Relaxed structures from a DFT study of an O vacancy near the interface of SiO2 on Si(110)

They can include metastable forms and reference structures, such as a clean host or a free molecule. Learned potentials proposed many of the starting structures, and made any amorphous part.

A periodic cell (H6O72Si152, charge +2), relaxed in r2SCAN:
230
Lattice="10.8886 0 0 0 11.5491 0 -0.1241 0.8352 31.0585" pbc="T T T"
Si 1.512 0.243 0.639
Si 7.934 2.091 0.615
Si 1.479 4.023 0.581
Si 7.914 6.059 0.639
Si 1.569 7.862 0.741
Si 6.581 0.194 0.846
Si 2.894 2.153 0.773
Si 6.675 4.075 0.819
Si 2.851 5.926 0.813
Si 6.613 7.992 0.848
Si 2.8 9.851 0.831
Si 7.989 9.891 0.853
Si 9.489 2.149 2.438
Si 9.494 6.001 2.435
Si 0.006 0.254 2.494
Si -0.005 4.067 2.453
Si 10.859 7.917 2.494
Si 9.527 9.867 2.612
Si 5.354 0.227 2.804
Si 4.037 2.164 2.799
Si 5.439 4.04 2.787
Si 4.121 5.963 2.755
Si 5.38 7.952 2.806
Si 4.032 9.859 2.8
Si 1.284 0.245 4.519
Si 8.2 2.152 4.475
Si 1.275 4.09 4.485
Si 8.193 6.001 4.466
Si 1.293 7.923 4.498
Si 6.832 0.24 4.603
Si 2.626 2.17 4.63
Si 6.853 4.071 4.613
Si 2.651 5.999 4.571
Si 6.841 7.928 4.614
Si 2.618 9.861 4.627
Si 8.182 9.861 4.567
Si 9.511 2.163 6.441
Si 10.854 4.094 6.445
Si 9.501 6.016 6.436
Si 5.42 0.243 6.494
Si 10.857 0.241 6.473
Si 4.055 2.171 6.502
Si 5.431 4.09 6.495
Si 4.056 6.01 6.475
Si 5.422 7.936 6.501
Si 10.861 7.931 6.459
Si 4.053 9.864 6.502
Si 9.515 9.862 6.497
Si 1.352 0.246 8.391
Si 6.776 0.246 8.415
Si 2.704 2.175 8.42
Si 8.134 2.172 8.366
Si 1.343 4.098 8.37
Si 6.777 4.097 8.418
Si 2.708 6.019 8.401
Si 8.131 6.025 8.365
Si 1.35 7.943 8.386
Si 6.771 7.946 8.43
Si 2.708 9.868 8.432
Si 8.133 9.868 8.405
Si 4.061 2.178 10.341
Si 9.506 2.176 10.286
Si -0.028 4.106 10.289
Si 5.42 4.104 10.341
Si 4.065 6.029 10.327
Si 9.505 6.033 10.282
Si -0.016 7.952 10.315
Si 9.513 9.874 10.314
Si -0.022 11.801 10.311
Si 5.419 11.801 10.338
Si 5.422 7.955 10.362
Si 4.062 9.876 10.362
Si 2.682 2.184 12.245
Si 8.145 2.18 12.213
Si 1.333 4.117 12.216
Si 2.698 6.039 12.238
Si 8.149 6.04 12.21
Si 8.162 9.882 12.24
Si 1.332 11.803 12.247
Si 6.795 11.797 12.245
Si 6.793 4.111 12.25
Si 1.339 7.963 12.259
Si 6.792 7.97 12.285
Si 2.698 9.886 12.286
Si 4.073 2.174 14.138
Si 9.522 2.185 14.118
Si -0.023 4.115 14.138
Si 4.089 6.06 14.138
Si 9.507 6.051 14.126
Si 5.414 4.105 14.163
Si -0.017 7.968 14.197
Si 5.42 7.987 14.217
Si 4.043 9.898 14.235
Si 9.505 9.884 14.174
Si -0.02 11.809 14.178
Si 5.422 11.814 14.16
Si 8.205 2.2 16.049
Si 1.466 4.104 15.966
Si 2.724 6.063 16.033
Si 8.076 6.05 15.987
Si 2.775 2.161 16.082
Si 6.782 4.096 16.074
Si 8.082 9.906 16.052
Si 1.327 11.847 16.12
Si 6.782 11.852 16.075
Si 1.315 7.966 16.159
Si 6.715 7.988 16.196
Si 2.677 9.9 16.189
Si 9.509 5.949 17.802
Si 9.631 2.338 17.949
Si 0.175 4.197 17.861
Si 9.425 9.962 17.949
Si 4.12 2.187 18.031
Si 5.453 4.118 18.034
Si 4.034 5.999 17.974
Si 10.692 7.969 18.002
Si 5.459 11.804 18.025
Si -0.053 11.829 18.052
Si 5.295 7.947 18.161
Si 3.993 9.977 18.179
O 8.584 5.543 19.117
H 3.209 2.191 19.217
O 8.605 2.782 19.173
O 0.999 4.347 19.303
O 3.073 5.998 19.313
O 8.527 10.064 19.342
O 6.372 4.146 19.417
O 0.852 11.616 19.42
O 6.441 11.725 19.355
O 6.103 7.686 19.606
O 3.118 10.268 19.569
Si 7.961 4.171 19.712
Si 1.892 5.361 20.199
Si 7.455 10.849 20.247
Si 0.262 7.931 20.292
Si 1.752 10.656 20.361
O 1.01 6.574 20.806
O 1.027 9.278 20.797
H 9.818 7.95 20.931
Si 6.121 8.216 21.119
O 6.684 9.73 21.138
O 8.308 4.205 21.273
O 8.159 11.866 21.296
O 2.523 4.554 21.444
O 4.638 8.27 21.797
O 1.939 11.453 21.76
O 6.969 7.254 22.139
O 3.134 2.123 22.297
O 4.993 4.015 22.333
Si 3.397 3.712 22.466
O 6.682 2.057 22.707
Si 8.76 4.655 22.727
Si 7.76 0.866 22.755
Si 2.127 1.021 22.901
O 9.202 6.221 22.859
O 10.01 3.772 23.231
Si 6.137 3.434 23.334
Si 8.095 7.318 23.309
O 0.766 1.724 23.442
Si 4.442 8.375 23.389
O 9.088 1.305 23.546
O 8.394 8.919 23.521
O 7.407 4.402 23.613
O 7.045 11.244 23.596
O 3.172 9.282 23.771
Si 10.256 2.339 23.939
O 2.979 4.04 24.015
O 4.15 6.894 24.003
O 5.763 9.023 24.109
H 0.375 9.808 24.234
Si 7.195 9.787 24.213
O 2.772 11.831 24.209
O 5.392 3.222 24.777
Si 2.492 10.346 24.771
O 7.785 6.893 24.867
O 0.924 10.027 24.991
Si 3.95 3.755 25.282
Si 3.577 6.613 25.484
O 10.151 2.584 25.557
O 1.964 6.8 25.561
O 7.504 10.028 25.807
O 10.24 7.188 25.995
O 9.011 4.91 26.149
O 4.055 5.183 26.055
Si 8.758 6.505 26.097
O 3.31 2.653 26.263
O 3.182 10.188 26.266
H 5.977 12.065 26.28
O 4.26 7.741 26.441
Si 9.475 3.473 26.719
Si 0.81 7.046 26.664
Si 6.594 10.865 26.838
Si 4.117 9.183 27.077
O 8.171 2.756 27.409
O 8.033 7.064 27.438
O 1.385 1.35 27.547
O 1.169 8.407 27.486
O 5.495 9.865 27.496
Si 2.671 2.327 27.687
O 0.881 5.891 27.78
O 10.489 3.652 27.973
O 7.503 11.309 28.137
O 10.137 11.63 28.244
O 2.191 3.686 28.427
O 3.717 1.495 28.614
Si 0.807 4.515 28.606
O 3.502 8.752 28.668
Si 0.795 11.979 28.714
O 5.908 2.838 28.813
Si 7.443 3.316 28.753
O 7.416 4.92 28.755
Si 7.336 6.524 28.781
O 5.767 7.046 28.833
Si 1.744 9.034 28.823
O 1.653 10.623 28.775
Si 8.793 11.369 28.994
Si 4.79 2.063 29.685
Si 4.665 7.833 29.704
O 8.275 2.715 30.04
O 8.184 7.045 30.065
O 1.057 8.483 30.147
O 0.671 1.1 30.17
O 0.563 4.828 30.172
O 5.526 0.886 30.517
O 3.651 6.866 30.459
O 8.809 10.871 30.463
O 5.406 8.918 30.613
O 3.988 3.027 30.698
H 3.604 10.675 30.731
H 5.573 4.976 30.761

A periodic cell (H6O72Si152, charge +2), relaxed in r2SCAN:
230
Lattice="10.8886 0 0 0 11.5491 0 -0.1241 0.8352 31.0585" pbc="T T T"
Si 1.517 4.101 0.513
Si 1.492 0.331 0.584
Si 7.944 2.154 0.594
Si 7.973 6.092 0.602
Si 1.444 7.906 0.647
Si 2.918 2.203 0.743
Si 2.875 6.04 0.66
Si 2.73 9.877 0.668
Si 6.648 0.198 0.772
Si 6.685 4.139 0.812
Si 6.673 8.035 0.841
Si 8.095 9.895 0.79
Si 9.503 2.205 2.413
Si 0.034 4.113 2.415
Si 9.521 6.05 2.427
Si 0.019 0.293 2.477
Si 0.005 7.959 2.534
Si 9.536 9.915 2.626
Si 5.367 0.236 2.717
Si 4.069 6.047 2.683
Si 3.985 9.895 2.665
Si 4.064 2.208 2.764
Si 5.416 4.117 2.75
Si 5.381 7.992 2.765
Si 8.186 2.191 4.423
Si 8.193 6.042 4.433
Si 1.294 0.29 4.487
Si 1.287 4.13 4.451
Si 2.659 6.037 4.542
Si 1.297 7.972 4.515
Si 6.81 0.278 4.552
Si 2.65 2.2 4.596
Si 6.833 4.132 4.58
Si 6.822 7.979 4.59
Si 2.644 9.893 4.564
Si 8.183 9.897 4.555
Si 10.858 0.27 6.439
Si 9.491 2.205 6.398
Si 10.853 4.12 6.405
Si 9.493 6.059 6.41
Si 5.425 0.273 6.461
Si 4.052 2.211 6.481
Si 5.435 4.12 6.473
Si 4.051 6.051 6.451
Si 5.425 7.966 6.483
Si 10.858 7.964 6.458
Si 4.048 9.907 6.461
Si 9.501 9.906 6.487
Si 8.137 2.193 8.338
Si 1.324 4.134 8.343
Si 8.135 6.047 8.345
Si 1.331 0.286 8.37
Si 6.764 0.282 8.391
Si 2.699 2.199 8.398
Si 6.77 4.133 8.4
Si 2.701 6.043 8.375
Si 1.332 7.981 8.385
Si 6.762 7.982 8.416
Si 2.702 9.895 8.396
Si 8.133 9.893 8.399
Si 4.043 2.209 10.326
Si 9.49 2.207 10.269
Si -0.032 4.124 10.272
Si 5.414 4.121 10.323
Si 4.045 6.06 10.309
Si 9.489 6.063 10.277
Si -0.023 7.972 10.317
Si 5.414 7.972 10.346
Si 4.041 9.908 10.34
Si 9.494 9.906 10.318
Si -0.027 11.818 10.301
Si 5.411 11.819 10.32
Si 2.674 2.194 12.239
Si 8.131 2.194 12.195
Si 1.317 4.14 12.206
Si 6.77 4.136 12.242
Si 2.689 6.051 12.226
Si 8.134 6.054 12.203
Si 8.146 9.896 12.245
Si 1.314 11.825 12.243
Si 6.768 11.824 12.239
Si 1.318 7.985 12.264
Si 6.768 7.995 12.279
Si 2.69 9.897 12.276
Si 4.049 2.193 14.141
Si 9.5 2.201 14.1
Si -0.04 4.122 14.127
Si 4.065 6.076 14.136
Si 9.48 6.068 14.13
Si 5.399 4.112 14.161
Si -0.035 7.976 14.2
Si 5.406 7.993 14.213
Si 4.018 9.912 14.235
Si 9.48 9.902 14.186
Si -0.035 11.818 14.176
Si 5.406 11.82 14.162
Si 8.195 2.202 16.032
Si 1.432 4.114 15.965
Si 2.695 6.067 16.026
Si 8.056 6.05 15.995
Si 2.751 2.164 16.086
Si 6.759 4.101 16.074
Si 8.068 9.907 16.071
Si 1.299 11.854 16.121
Si 6.765 11.863 16.074
Si 1.275 7.976 16.174
Si 6.69 7.997 16.197
Si 2.651 9.901 16.186
Si 9.476 5.946 17.829
Si 9.61 2.332 17.941
Si 0.154 4.194 17.877
Si 4.093 2.184 18.034
Si 5.425 4.116 18.035
Si 4 5.997 17.968
Si 10.662 7.962 18.027
Si 9.393 9.967 17.989
Si 5.442 11.8 18.023
Si -0.065 11.823 18.068
Si 5.264 7.943 18.154
Si 3.969 9.979 18.173
O 8.534 2.759 19.113
O 8.562 5.511 19.134
H 3.18 2.178 19.215
O 0.984 4.346 19.302
O 3.041 5.99 19.296
O 6.416 11.712 19.34
O 6.336 4.149 19.411
O 8.504 10.085 19.371
O 0.852 11.617 19.415
O 6.072 7.669 19.573
O 3.106 10.278 19.55
Si 7.924 4.137 19.725
Si 1.884 5.348 20.22
Si 0.255 7.931 20.324
Si 7.4 10.841 20.284
Si 1.755 10.667 20.38
O 1 6.566 20.806
O 1.033 9.277 20.773
H 9.807 7.958 20.942
Si 6.069 8.166 21.112
O 6.609 9.695 21.103
O 8.287 4.093 21.267
O 8.058 11.873 21.33
O 2.526 4.533 21.435
O 1.967 11.467 21.749
O 4.58 8.193 21.761
O 6.944 7.165 22.054
O 3.107 2.121 22.338
O 4.971 3.992 22.358
Si 3.374 3.706 22.509
Si 8.741 4.588 22.721
Si 7.701 0.834 22.828
O 6.597 2.004 22.828
O 9.18 6.155 22.758
Si 2.114 1 22.945
O 9.999 3.729 23.224
Si 8.08 7.253 23.226
O 8.393 8.849 23.349
O 0.735 1.695 23.427
Si 6.089 3.422 23.401
Si 4.409 8.34 23.37
O 9.053 1.293 23.55
O 7.39 4.366 23.605
O 7.047 11.171 23.642
O 3.183 9.303 23.744
Si 10.237 2.3 23.956
O 2.932 4.076 24.031
O 4.07 6.879 23.999
O 5.798 8.928 23.977
Si 7.226 9.674 24.16
O 2.747 11.817 24.247
H 0.432 9.278 24.557
O 0.834 10.133 24.719
O 5.337 3.318 24.843
O 7.804 6.854 24.795
Si 2.441 10.313 24.772
Si 3.877 3.833 25.334
Si 3.602 6.74 25.549
O 10.148 2.554 25.562
O 2.016 7.078 25.703
O 7.646 9.737 25.714
O 10.282 7.133 25.84
Si 8.796 6.485 26.023
O 9.029 4.889 26.085
O 3.953 5.262 26.104
O 3.227 2.712 26.283
O 4.44 7.863 26.347
O 3 10.089 26.285
Si 9.467 3.464 26.709
Si 0.76 7.113 26.716
H 7.117 12.053 26.669
Si 7.001 10.616 26.915
Si 4.16 9.285 27.07
O 5.456 10.223 27.093
O 8.148 2.806 27.396
O 8.164 7.068 27.401
O 1.343 1.346 27.581
O 0.78 8.437 27.63
Si 2.626 2.319 27.712
O 0.881 5.869 27.725
O 10.479 3.658 27.963
O 7.785 10.198 28.277
O 9.873 11.895 28.356
O 2.169 3.675 28.488
O 3.725 1.522 28.605
Si 0.793 4.523 28.588
O 3.839 8.862 28.61
Si 7.472 3.373 28.748
O 7.422 4.975 28.712
Si 7.434 6.574 28.748
Si 0.549 12.121 28.746
O 5.943 2.875 28.847
O 5.916 7.135 28.851
Si 0.284 9.288 28.897
Si 9.207 10.505 28.953
O 1.212 10.647 28.973
Si 4.754 7.975 29.608
Si 4.813 2.071 29.657
O 8.324 2.925 30.073
O 8.305 7.042 30.059
O 0.634 1.357 30.174
O 0.542 4.874 30.156
O 0.495 8.482 30.3
O 3.77 6.969 30.422
O 5.546 0.887 30.493
O 8.966 10.741 30.548
O 5.491 8.979 30.644
H 3.572 10.726 30.607
O 4.031 3.03 30.707
H 5.593 5.019 30.748

A periodic cell (H6O72Si152, charge +1, net moment 1 μB), relaxed in r2SCAN:
230
Lattice="10.8886 0 0 0 11.5491 0 -0.1241 0.8352 31.0585" pbc="T T T"
Si 1.508 0.273 0.643
Si 7.931 2.182 0.619
Si 1.501 4.049 0.583
Si 7.892 6.081 0.62
Si 1.56 7.899 0.737
Si 6.672 0.189 0.777
Si 2.909 2.169 0.782
Si 2.852 5.97 0.815
Si 6.629 8.042 0.837
Si 2.797 9.882 0.837
Si 8.096 9.876 0.82
Si 6.637 4.121 0.864
Si 9.484 2.179 2.447
Si -0.003 4.095 2.45
Si 9.488 6.028 2.42
Si -0.002 0.278 2.501
Si 10.855 7.946 2.499
Si 9.523 9.891 2.659
Si 5.422 0.246 2.753
Si 4.065 2.167 2.798
Si 5.41 4.081 2.818
Si 4.109 6.007 2.768
Si 5.394 7.979 2.796
Si 4.059 9.896 2.788
Si 1.285 0.268 4.517
Si 8.2 2.177 4.481
Si 1.284 4.108 4.478
Si 8.195 6.025 4.459
Si 1.295 7.952 4.496
Si 6.835 0.262 4.603
Si 2.638 2.184 4.621
Si 6.853 4.097 4.621
Si 2.644 6.028 4.58
Si 6.841 7.95 4.615
Si 2.632 9.89 4.612
Si 8.183 9.883 4.596
Si 9.511 2.183 6.442
Si 10.858 4.111 6.438
Si 9.506 6.035 6.428
Si 5.419 0.263 6.489
Si 10.858 0.26 6.473
Si 4.054 2.191 6.502
Si 5.431 4.11 6.499
Si 4.053 6.03 6.477
Si -0.026 7.955 6.458
Si 5.42 7.955 6.499
Si 4.051 9.884 6.497
Si 9.514 9.882 6.516
Si 1.349 0.262 8.391
Si 6.771 0.262 8.412
Si 2.702 2.191 8.419
Si 8.132 2.188 8.365
Si 1.34 4.113 8.368
Si 6.776 4.114 8.419
Si 2.704 6.035 8.402
Si 8.133 6.041 8.359
Si 1.347 7.958 8.386
Si 6.769 7.961 8.427
Si 2.705 9.884 8.427
Si 8.129 9.885 8.416
Si 4.056 2.191 10.34
Si 9.5 2.187 10.285
Si -0.033 4.118 10.286
Si 5.416 4.116 10.34
Si 4.059 6.041 10.326
Si 9.499 6.045 10.282
Si -0.021 7.964 10.315
Si 9.506 9.886 10.322
Si -0.026 11.812 10.309
Si 5.413 11.813 10.336
Si 5.418 7.965 10.358
Si 4.057 9.886 10.358
Si 2.675 2.192 12.244
Si 8.137 2.187 12.209
Si 1.325 4.124 12.214
Si 6.785 4.119 12.249
Si 2.691 6.046 12.234
Si 8.143 6.048 12.211
Si 8.154 9.89 12.246
Si 1.326 11.81 12.244
Si 6.785 11.804 12.246
Si 1.33 7.971 12.259
Si 6.784 7.977 12.281
Si 2.692 9.893 12.283
Si 4.063 2.178 14.139
Si 9.513 2.188 14.111
Si -0.033 4.117 14.136
Si 4.078 6.064 14.134
Si 9.497 6.055 14.129
Si 5.404 4.108 14.16
Si -0.027 7.973 14.197
Si 5.41 7.99 14.211
Si 4.033 9.901 14.233
Si 9.495 9.889 14.179
Si -0.028 11.812 14.173
Si 5.413 11.818 14.161
Si 8.197 2.199 16.041
Si 1.452 4.101 15.966
Si 8.066 6.049 15.992
Si 2.707 6.062 16.024
Si 2.763 2.159 16.081
Si 6.772 4.095 16.069
Si 8.071 9.907 16.059
Si 1.314 11.845 16.116
Si 6.772 11.852 16.078
Si 1.299 7.967 16.16
Si 6.704 7.988 16.187
Si 2.666 9.899 16.187
Si 9.495 5.939 17.812
Si 9.62 2.332 17.94
Si 0.165 4.192 17.866
Si 4.109 2.183 18.03
Si 5.437 4.116 18.024
Si 4.018 5.997 17.958
Si 10.675 7.963 18.005
Si 9.403 9.956 17.963
Si -0.068 11.821 18.046
Si 5.452 11.801 18.031
Si 5.281 7.942 18.143
Si 3.983 9.976 18.177
O 8.576 2.764 19.149
O 8.58 5.522 19.132
H 3.199 2.194 19.216
O 0.994 4.34 19.304
O 3.056 6.001 19.295
O 6.354 4.144 19.406
O 8.513 10.063 19.358
O 0.843 11.609 19.408
O 6.428 11.717 19.364
O 6.099 7.664 19.574
O 3.107 10.265 19.564
Si 7.941 4.149 19.711
Si 1.891 5.357 20.197
Si 0.252 7.922 20.292
Si 7.426 10.829 20.269
Si 1.739 10.652 20.357
O 1.005 6.567 20.803
O 1.016 9.271 20.787
H 9.809 7.94 20.928
Si 6.095 8.172 21.097
O 6.636 9.697 21.121
O 8.274 4.143 21.27
O 8.116 11.832 21.336
O 2.54 4.558 21.432
O 4.601 8.201 21.752
O 1.915 11.451 21.75
O 6.949 7.191 22.088
O 3.105 2.117 22.268
O 4.993 3.979 22.337
Si 3.393 3.699 22.463
Si 8.745 4.611 22.716
Si 7.74 0.824 22.809
O 6.654 2.009 22.765
O 9.19 6.177 22.8
Si 2.113 1.015 22.897
O 10.002 3.737 23.209
Si 8.087 7.277 23.253
Si 4.409 8.335 23.348
Si 6.122 3.405 23.362
O 8.378 8.88 23.408
O 0.755 1.708 23.452
O 9.083 1.281 23.563
O 7.402 4.367 23.616
O 3.162 9.278 23.721
O 7.053 11.198 23.66
Si 10.245 2.322 23.956
O 2.961 4.02 24.005
O 4.094 6.869 23.98
O 5.752 8.961 24.024
Si 7.19 9.701 24.187
H 0.381 9.76 24.162
O 2.782 11.821 24.184
Si 2.484 10.334 24.736
O 5.367 3.232 24.799
O 7.799 6.878 24.818
O 0.908 10.029 24.917
Si 3.915 3.752 25.293
Si 3.537 6.618 25.476
O 10.141 2.602 25.56
O 1.93 6.832 25.554
O 7.537 9.764 25.763
O 10.231 7.224 25.995
O 9.029 4.941 26.132
O 4.003 5.187 26.05
Si 8.753 6.533 26.081
O 3.148 10.173 26.231
O 3.269 2.652 26.263
O 4.239 7.745 26.412
Si 9.481 3.507 26.727
Si 0.795 7.094 26.678
H 6.643 11.975 26.673
Si 4.107 9.192 27.047
Si 6.884 10.566 27
O 8.184 2.818 27.433
O 8.01 7.107 27.401
O 5.479 9.866 27.43
O 1.156 8.462 27.482
O 1.36 1.376 27.576
Si 2.652 2.334 27.706
O 0.899 5.945 27.799
O 10.515 3.707 27.956
O 7.821 10.378 28.294
O 10.134 11.568 28.316
O 2.208 3.72 28.428
O 3.727 1.52 28.611
Si 0.829 4.555 28.607
O 7.251 4.98 28.621
O 3.493 8.788 28.649
Si 7.293 6.573 28.738
Si 0.74 11.991 28.731
Si 7.452 3.393 28.767
O 5.748 7.149 28.814
Si 1.732 9.094 28.82
O 1.692 10.679 28.806
O 5.961 2.8 28.875
Si 8.747 11.399 29.145
Si 4.801 2.047 29.697
Si 4.651 7.913 29.702
O 8.159 6.996 30.047
O 8.346 3.07 30.094
O 1.068 8.513 30.146
O 0.7 1.159 30.182
O 0.589 4.861 30.176
O 5.5 0.854 30.538
O 3.66 6.928 30.471
O 5.391 8.984 30.629
O 9.039 10.701 30.59
O 3.999 3.023 30.707
H 3.593 10.703 30.735
H 5.552 5.005 30.789

A periodic cell (H6O72Si152, charge +1, net moment 1 μB), relaxed in r2SCAN:
230
Lattice="10.8886 0 0 0 11.5491 0 -0.1241 0.8352 31.0585" pbc="T T T"
Si 1.508 0.252 0.626
Si 7.931 2.136 0.609
Si 1.49 4.03 0.586
Si 7.892 6.061 0.64
Si 1.566 7.88 0.742
Si 6.652 0.166 0.774
Si 2.903 2.154 0.769
Si 2.847 5.943 0.818
Si 6.623 8.016 0.848
Si 2.802 9.865 0.839
Si 8.077 9.858 0.751
Si 6.651 4.089 0.854
Si 9.484 2.157 2.439
Si 9.493 6.011 2.427
Si 0 0.258 2.486
Si -0.007 4.074 2.452
Si 10.853 7.934 2.493
Si 9.511 9.877 2.603
Si 5.415 0.223 2.756
Si 4.062 2.148 2.787
Si 5.417 4.055 2.808
Si 4.113 5.982 2.765
Si 5.386 7.961 2.802
Si 4.051 9.877 2.795
Si 1.282 0.252 4.509
Si 8.201 2.16 4.475
Si 1.284 4.091 4.476
Si 8.194 6.01 4.46
Si 1.293 7.938 4.492
Si 6.836 0.246 4.597
Si 2.638 2.167 4.613
Si 6.853 4.08 4.615
Si 2.644 6.012 4.575
Si 6.843 7.938 4.613
Si 2.627 9.875 4.618
Si 8.187 9.87 4.564
Si 9.511 2.171 6.439
Si 10.859 4.098 6.437
Si 9.507 6.023 6.428
Si 10.859 0.249 6.467
Si 5.421 0.251 6.485
Si 4.055 2.178 6.495
Si 5.431 4.098 6.494
Si 4.055 6.019 6.473
Si -0.026 7.943 6.454
Si 5.423 7.945 6.497
Si 4.053 9.873 6.498
Si 9.514 9.87 6.495
Si 1.35 0.253 8.387
Si 6.774 0.254 8.408
Si 2.704 2.182 8.414
Si 8.134 2.18 8.363
Si 1.343 4.105 8.365
Si 6.777 4.105 8.416
Si 2.707 6.027 8.399
Si 8.134 6.032 8.358
Si 1.348 7.95 8.383
Si 6.771 7.953 8.425
Si 2.708 9.876 8.428
Si 8.133 9.876 8.402
Si 4.059 2.185 10.336
Si 9.503 2.183 10.284
Si -0.029 4.113 10.284
Si 5.419 4.111 10.338
Si 4.062 6.037 10.324
Si 9.502 6.04 10.279
Si -0.018 7.959 10.312
Si 9.509 9.881 10.312
Si -0.023 11.807 10.307
Si 5.418 11.808 10.333
Si 5.422 7.961 10.358
Si 4.06 9.882 10.358
Si 2.679 2.19 12.241
Si 8.143 2.187 12.211
Si 1.33 4.123 12.213
Si 6.79 4.118 12.248
Si 2.695 6.046 12.235
Si 8.147 6.047 12.208
Si 8.159 9.889 12.24
Si 1.329 11.809 12.244
Si 6.79 11.804 12.243
Si 1.334 7.97 12.257
Si 6.788 7.976 12.283
Si 2.697 9.893 12.284
Si 4.068 2.18 14.136
Si 9.518 2.191 14.117
Si -0.027 4.121 14.135
Si 4.084 6.067 14.136
Si 9.503 6.058 14.125
Si 5.41 4.111 14.16
Si -0.02 7.976 14.195
Si 5.416 7.994 14.216
Si 4.038 9.904 14.234
Si 9.5 9.891 14.175
Si -0.023 11.815 14.175
Si 5.418 11.82 14.157
Si 8.201 2.205 16.049
Si 1.46 4.109 15.965
Si 2.717 6.069 16.03
Si 8.072 6.056 15.987
Si 2.77 2.167 16.079
Si 6.777 4.101 16.07
Si 8.077 9.912 16.056
Si 1.321 11.852 16.118
Si 6.777 11.857 16.074
Si 1.308 7.973 16.16
Si 6.709 7.994 16.196
Si 2.674 9.905 16.19
Si 9.502 5.952 17.803
Si 0.17 4.202 17.861
Si 4.115 2.191 18.028
Si 9.625 2.344 17.951
Si 5.446 4.124 18.027
Si 4.027 6.005 17.968
Si 10.683 7.974 18.003
Si 9.415 9.969 17.957
Si 5.457 11.809 18.026
Si -0.059 11.834 18.05
Si 5.291 7.951 18.162
Si 3.99 9.983 18.182
O 8.58 5.545 19.119
H 3.205 2.197 19.214
O 8.599 2.788 19.174
O 0.996 4.35 19.301
O 3.065 6.003 19.305
O 6.364 4.151 19.408
O 8.524 10.078 19.352
O 0.85 11.62 19.414
O 6.441 11.736 19.353
O 6.098 7.681 19.602
O 3.114 10.277 19.569
Si 7.951 4.175 19.717
Si 1.891 5.363 20.2
Si 0.256 7.932 20.292
Si 7.443 10.855 20.259
Si 1.747 10.662 20.362
O 1.006 6.576 20.802
O 1.023 9.28 20.787
H 9.814 7.951 20.932
Si 6.11 8.209 21.119
O 6.657 9.729 21.123
O 8.279 4.208 21.276
O 8.136 11.866 21.317
O 2.526 4.558 21.437
O 4.626 8.25 21.79
O 1.924 11.458 21.758
O 6.97 7.247 22.124
O 3.115 2.123 22.284
O 4.985 4.004 22.337
Si 3.388 3.709 22.47
O 6.668 2.049 22.736
Si 8.742 4.651 22.734
Si 7.744 0.854 22.788
Si 2.113 1.024 22.905
O 9.191 6.215 22.85
O 9.991 3.758 23.214
Si 8.09 7.32 23.305
O 0.751 1.726 23.438
Si 6.12 3.429 23.356
Si 4.431 8.365 23.386
O 8.383 8.921 23.497
O 9.08 1.296 23.562
O 7.391 4.4 23.621
O 7.03 11.228 23.617
O 3.172 9.295 23.752
Si 10.243 2.339 23.951
O 2.958 4.033 24.011
O 4.115 6.889 23.997
O 5.762 8.995 24.089
H 0.379 9.792 24.218
Si 7.188 9.769 24.236
O 2.766 11.834 24.203
O 5.363 3.229 24.79
Si 2.493 10.347 24.769
O 7.788 6.902 24.861
O 0.923 10.026 24.973
Si 3.914 3.752 25.295
Si 3.549 6.62 25.487
O 10.15 2.608 25.556
O 1.94 6.825 25.564
O 7.51 9.96 25.814
O 10.235 7.218 26.012
O 9.023 4.934 26.132
O 4.015 5.186 26.054
Si 8.756 6.527 26.104
O 3.263 2.652 26.262
O 3.181 10.186 26.255
O 4.247 7.744 26.428
H 6.162 12.056 26.432
Si 9.473 3.497 26.725
Si 0.803 7.085 26.687
Si 6.707 10.799 26.95
Si 4.122 9.187 27.074
O 8.173 2.798 27.41
O 8.02 7.09 27.432
O 1.172 8.452 27.49
O 5.494 9.847 27.491
O 1.354 1.352 27.567
Si 2.64 2.319 27.699
O 0.901 5.934 27.805
O 10.497 3.701 27.961
O 7.623 11.059 28.246
O 10.176 11.476 28.278
O 2.19 3.7 28.427
O 3.716 1.508 28.604
Si 0.816 4.541 28.61
O 7.306 4.947 28.665
O 3.502 8.752 28.666
Si 0.753 11.95 28.721
O 5.942 2.8 28.847
Si 7.453 3.348 28.757
Si 7.305 6.54 28.763
O 5.751 7.091 28.826
Si 1.753 9.074 28.832
O 1.742 10.661 28.821
Si 9.014 10.507 28.874
Si 4.791 2.048 29.684
Si 4.654 7.863 29.709
O 8.325 2.949 30.076
O 8.16 7.001 30.066
O 0.694 1.123 30.168
O 0.577 4.847 30.18
O 1.065 8.501 30.151
O 5.487 0.861 30.532
O 3.653 6.885 30.473
O 8.962 10.661 30.491
O 5.393 8.936 30.633
O 3.989 3.029 30.69
H 5.561 4.988 30.785
H 3.615 10.675 30.75
